Relaxed structures: P-3m1 Cs2PtC2(10-10) on F-43m InSb(110)

5 cells of Cs2PtC2(10-10) on 5 of InSb(110), with [1-213] along [1-1-2]; the film is strained by +4.3% and −1.5% in the plane and −1.3% along its normal. The learned potential PET-MAD placed the film on the substrate, for up to three pairs of terminations. DFT then relaxed up to 6 Å on each side of the interface, with the rest of the substrate held and the rest of the film rigid, and the same atoms of each slab alone.

The interface (50 C, 50 Cs, 50 In, 25 Pt and 50 Sb atoms), relaxed in r2SCAN+rVV10:
225
Lattice="4.6157 6.5275 0 -13.847 13.055 0 0 0 60.48" pbc="T T F"
Sb -4.616 5.098 6.783
Sb 0 5.098 6.783
Sb -9.231 11.625 6.783
Sb -4.616 11.625 6.783
Sb -9.231 18.153 6.783
In -2.311 3.734 7.6
In 2.305 3.734 7.6
In -6.926 10.262 7.6
In -2.311 10.262 7.6
In -6.926 16.789 7.6
In -4.609 6.472 9.284
In 0.006 6.472 9.284
In -9.225 13 9.284
In -4.609 13 9.284
In -9.225 19.527 9.284
Sb -6.917 8.11 9.378
Sb -2.302 8.11 9.378
Sb 2.314 8.11 9.378
Sb -11.533 14.638 9.378
Sb -6.917 14.638 9.378
In -2.308 3.264 11.652
In 2.308 3.264 11.652
Sb -4.616 4.896 11.652
Sb 0 4.896 11.652
In -6.923 9.791 11.652
In -2.308 9.791 11.652
Sb -9.231 11.423 11.652
Sb -4.616 11.423 11.652
In -6.923 16.319 11.652
Sb -9.231 17.951 11.652
In 0 0 13.96
In -4.616 6.527 13.96
In 0 6.527 13.96
Sb -6.923 8.159 13.96
Sb -2.308 8.159 13.96
Sb 2.308 8.159 13.96
In -9.231 13.055 13.96
In -4.616 13.055 13.96
Sb -11.539 14.687 13.96
Sb -6.924 14.687 13.96
In -2.308 3.264 16.268
In 2.308 3.264 16.268
Sb -4.616 4.896 16.268
Sb 0 4.896 16.268
In -6.923 9.791 16.268
In -2.308 9.791 16.268
Sb -9.231 11.423 16.268
Sb -4.616 11.423 16.268
In -6.923 16.319 16.268
Sb -9.231 17.951 16.268
In 0 0 18.576
In -4.616 6.527 18.576
In 0 6.527 18.576
Sb -6.923 8.159 18.576
Sb -2.308 8.159 18.576
Sb 2.308 8.159 18.576
In -9.231 13.055 18.576
In -4.616 13.055 18.576
Sb -11.539 14.687 18.576
Sb -6.924 14.687 18.576
In -2.308 3.264 20.884
In 2.308 3.264 20.884
Sb -4.616 4.896 20.884
Sb 0 4.896 20.884
In -6.923 9.791 20.884
In -2.308 9.791 20.884
Sb -9.231 11.423 20.884
Sb -4.616 11.423 20.884
In -6.923 16.319 20.884
Sb -9.231 17.951 20.884
In 0 0 23.192
In -4.616 6.527 23.192
In 0 6.527 23.192
Sb -6.923 8.159 23.192
Sb -2.308 8.159 23.192
Sb 2.308 8.159 23.192
In -9.231 13.055 23.192
In -4.616 13.055 23.192
Sb -11.539 14.687 23.192
Sb -6.924 14.687 23.192
Sb -4.621 4.847 25.465
Sb -0.013 4.845 25.471
In -6.921 9.764 25.528
Sb -9.255 11.367 25.46
Sb -4.608 11.409 25.483
Sb -9.26 17.896 25.474
In -2.318 3.177 25.587
In -2.317 9.728 25.56
In -11.565 16.225 25.581
In -6.955 16.238 25.575
In -0.027 0.482 27.235
In -0.029 7.046 27.189
In -4.648 7.052 27.171
In -9.233 13.505 27.246
In -4.607 13.577 27.246
Sb -6.933 8.451 28.044
Sb -2.349 8.384 28.064
Sb 2.291 8.365 28.108
Sb -11.532 14.851 28.083
Sb -6.94 14.883 28.093
Cs -6.754 12.017 31.078
Cs -7.715 17.497 31.092
Cs 0.537 3.198 31.219
Cs -5.781 6.872 31.332
Cs -0.261 8.356 31.325
Pt -9.245 10.029 32.836
C -9.596 12.011 32.817
C -9.812 13.271 32.8
C -4.277 14.576 32.832
Pt -10.171 15.25 32.828
C -10.517 17.232 32.847
C -2.199 2.874 32.93
C -2.413 4.133 32.924
C 3.122 5.437 32.853
Pt -2.76 6.114 32.932
Pt 2.771 7.417 32.9
C -3.118 8.098 32.918
C -3.344 9.355 32.896
Pt -3.716 11.332 32.885
C -4.076 13.314 32.853
Cs -12.655 13.262 34.447
Cs -7.136 14.547 34.407
Cs 0.274 5.43 34.498
Cs -6.219 9.363 34.474
Cs -0.673 10.653 34.515
Cs -2.035 2.43 36.118
Cs -2.969 7.664 36.12
Cs -9.434 11.578 36.067
Cs -3.902 12.902 36.087
Cs -10.34 16.783 36.074
Pt 1.022 1.724 37.69
C 0.618 3.7 37.687
C 0.505 4.965 37.694
Pt -5.44 5.641 37.69
Pt 0.098 6.946 37.69
C -5.844 7.617 37.687
C -5.957 8.882 37.694
C -0.306 8.922 37.687
C -0.418 10.187 37.694
Pt -6.364 10.862 37.69
C -12.419 12.798 37.694
C -6.768 12.839 37.687
C -6.88 14.104 37.694
Pt -7.287 16.084 37.69
C -7.691 18.061 37.687
Cs -2.398 4.861 39.289
Cs 3.141 6.166 39.289
Cs -8.86 8.777 39.289
Cs -3.321 10.082 39.289
Cs -9.783 13.999 39.289
Cs 0.763 3.15 40.912
Cs -5.699 7.066 40.912
Cs -0.16 8.372 40.912
Cs -6.622 12.288 40.912
Cs -7.545 17.51 40.912
C -2.152 3.047 42.507
C -2.264 4.312 42.513
C 3.274 5.618 42.513
Pt -2.671 6.293 42.51
Pt 2.868 7.599 42.51
C -8.726 8.229 42.513
C -3.075 8.269 42.507
C -3.188 9.534 42.513
Pt -9.133 10.21 42.51
Pt -3.594 11.515 42.51
C -9.537 12.186 42.507
C -9.65 13.451 42.513
C -3.998 13.491 42.507
Pt -10.056 15.432 42.51
C -10.46 17.408 42.507
Cs 0.371 5.513 44.109
Cs -6.09 9.43 44.109
Cs -0.552 10.735 44.109
Cs -12.552 13.346 44.109
Cs -7.014 14.652 44.109
Cs -2.006 2.497 45.732
Cs -2.929 7.719 45.732
Cs -9.391 11.635 45.732
Cs -3.853 12.941 45.732
Cs -10.314 16.857 45.732
Pt 1.022 1.724 47.33
C 0.618 3.7 47.327
C 0.505 4.965 47.333
Pt -5.44 5.641 47.33
Pt 0.098 6.946 47.33
C -5.844 7.617 47.327
C -5.957 8.882 47.333
C -0.306 8.922 47.327
C -0.418 10.187 47.333
Pt -6.364 10.862 47.33
C -12.419 12.798 47.333
C -6.768 12.839 47.327
C -6.88 14.104 47.333
Pt -7.287 16.084 47.33
C -7.691 18.061 47.327
Cs -2.398 4.861 48.929
Cs 3.141 6.166 48.929
Cs -8.86 8.777 48.929
Cs -3.321 10.082 48.929
Cs -9.783 13.999 48.929
Cs 0.884 3.198 50.497
Cs -5.578 7.114 50.497
Cs -0.039 8.42 50.497
Cs -6.501 12.336 50.497
Cs -7.424 17.558 50.497
C -2.008 3.397 52.138
C -2.223 4.653 52.123
C 3.316 5.959 52.123
Pt -2.574 6.641 52.138
Pt 2.965 7.947 52.138
C -8.685 8.57 52.123
C -2.931 8.619 52.138
C -3.146 9.875 52.123
Pt -9.036 10.558 52.138
Pt -3.497 11.863 52.138
C -9.393 12.536 52.138
C -9.608 13.792 52.123
C -3.854 13.841 52.138
Pt -9.959 15.78 52.138
C -10.316 17.758 52.138
Cs 0.521 5.508 53.679
Cs -5.941 9.424 53.679
Cs -0.402 10.73 53.679
Cs -12.403 13.341 53.679
Cs -6.864 14.646 53.679

The strained slab of P-3m1 Cs2PtC2(10-10) alone (50 C, 50 Cs and 25 Pt atoms), relaxed in r2SCAN+rVV10:
125
Lattice="4.6157 6.5275 0 -13.847 13.055 0 0 0 35.84" pbc="T T F"
Cs 0.598 3.076 6.787
Cs -5.864 6.992 6.787
Cs -0.325 8.298 6.787
Cs -6.787 12.214 6.787
Cs -7.71 17.436 6.787
C -2.209 2.668 8.27
C -2.424 3.924 8.258
C 3.115 5.229 8.258
Pt -2.773 5.908 8.268
Pt 2.765 7.214 8.268
C -3.132 7.89 8.27
C -3.347 9.146 8.258
Pt -9.235 9.824 8.268
Pt -3.696 11.13 8.268
C -9.594 11.806 8.27
C -9.809 13.062 8.258
C -4.056 13.112 8.27
C -4.27 14.368 8.258
Pt -10.158 15.047 8.268
C -10.518 17.028 8.27
Cs 0.241 5.439 9.93
Cs -6.221 9.355 9.93
Cs -0.682 10.661 9.93
Cs -12.683 13.272 9.93
Cs -7.144 14.577 9.93
Cs -2.031 2.444 11.488
Cs -2.954 7.666 11.488
Cs -9.416 11.583 11.488
Cs -3.877 12.888 11.488
Cs -10.339 16.805 11.488
Pt 1.05 1.764 13.102
C 0.646 3.74 13.099
C 0.533 5.005 13.105
Pt -5.412 5.68 13.102
Pt 0.127 6.986 13.102
C -5.816 7.657 13.099
C -5.929 8.922 13.105
C -0.277 8.962 13.099
C -0.39 10.227 13.105
Pt -6.335 10.902 13.102
C -12.391 12.838 13.105
C -6.739 12.879 13.099
C -6.852 14.144 13.105
Pt -7.258 16.124 13.102
C -7.662 18.101 13.099
Cs -2.37 4.901 14.7
Cs 3.169 6.206 14.7
Cs -8.832 8.817 14.7
Cs -3.293 10.122 14.7
Cs -9.755 14.039 14.7
Cs 0.792 3.19 16.323
Cs -5.67 7.106 16.323
Cs -0.131 8.412 16.323
Cs -6.593 12.328 16.323
Cs -7.517 17.55 16.323
C -2.123 3.087 17.919
C -2.236 4.353 17.925
C 3.303 5.658 17.925
Pt -2.643 6.333 17.922
Pt 2.896 7.639 17.922
C -8.698 8.269 17.925
C -3.047 8.309 17.919
C -3.159 9.575 17.925
Pt -9.104 10.25 17.922
Pt -3.566 11.555 17.922
C -9.508 12.226 17.919
C -9.621 13.491 17.925
C -3.97 13.531 17.919
Pt -10.028 15.472 17.922
C -10.432 17.448 17.919
Cs 0.4 5.553 19.52
Cs -6.062 9.47 19.52
Cs -0.523 10.775 19.52
Cs -12.524 13.386 19.52
Cs -6.985 14.692 19.52
Cs -1.978 2.537 21.143
Cs -2.901 7.759 21.143
Cs -9.363 11.675 21.143
Cs -3.824 12.981 21.143
Cs -10.286 16.897 21.143
Pt 1.05 1.764 22.742
C 0.646 3.74 22.738
C 0.533 5.005 22.745
Pt -5.412 5.68 22.742
Pt 0.127 6.986 22.742
C -5.816 7.657 22.738
C -5.929 8.922 22.745
C -0.277 8.962 22.738
C -0.39 10.227 22.745
Pt -6.335 10.902 22.742
C -12.391 12.838 22.745
C -6.739 12.879 22.738
C -6.852 14.144 22.745
Pt -7.258 16.124 22.742
C -7.662 18.101 22.738
Cs -2.37 4.901 24.34
Cs 3.169 6.206 24.34
Cs -8.832 8.817 24.34
Cs -3.293 10.122 24.34
Cs -9.755 14.039 24.34
Cs 0.912 3.238 25.909
Cs -5.549 7.154 25.909
Cs -0.011 8.46 25.909
Cs -6.473 12.376 25.909
Cs -7.396 17.598 25.909
C -1.979 3.437 27.55
C -2.195 4.693 27.535
C 3.344 5.999 27.535
C -8.657 8.61 27.535
C -2.902 8.659 27.55
C -3.118 9.915 27.535
C -9.364 12.576 27.55
C -9.58 13.832 27.535
C -3.826 13.881 27.55
C -10.287 17.798 27.55
Pt -2.546 6.681 27.55
Pt 2.993 7.987 27.55
Pt -9.008 10.598 27.55
Pt -3.469 11.903 27.55
Pt -9.931 15.82 27.55
Cs 0.549 5.548 29.091
Cs -5.913 9.464 29.091
Cs -0.374 10.77 29.091
Cs -12.375 13.381 29.091
Cs -6.836 14.686 29.091
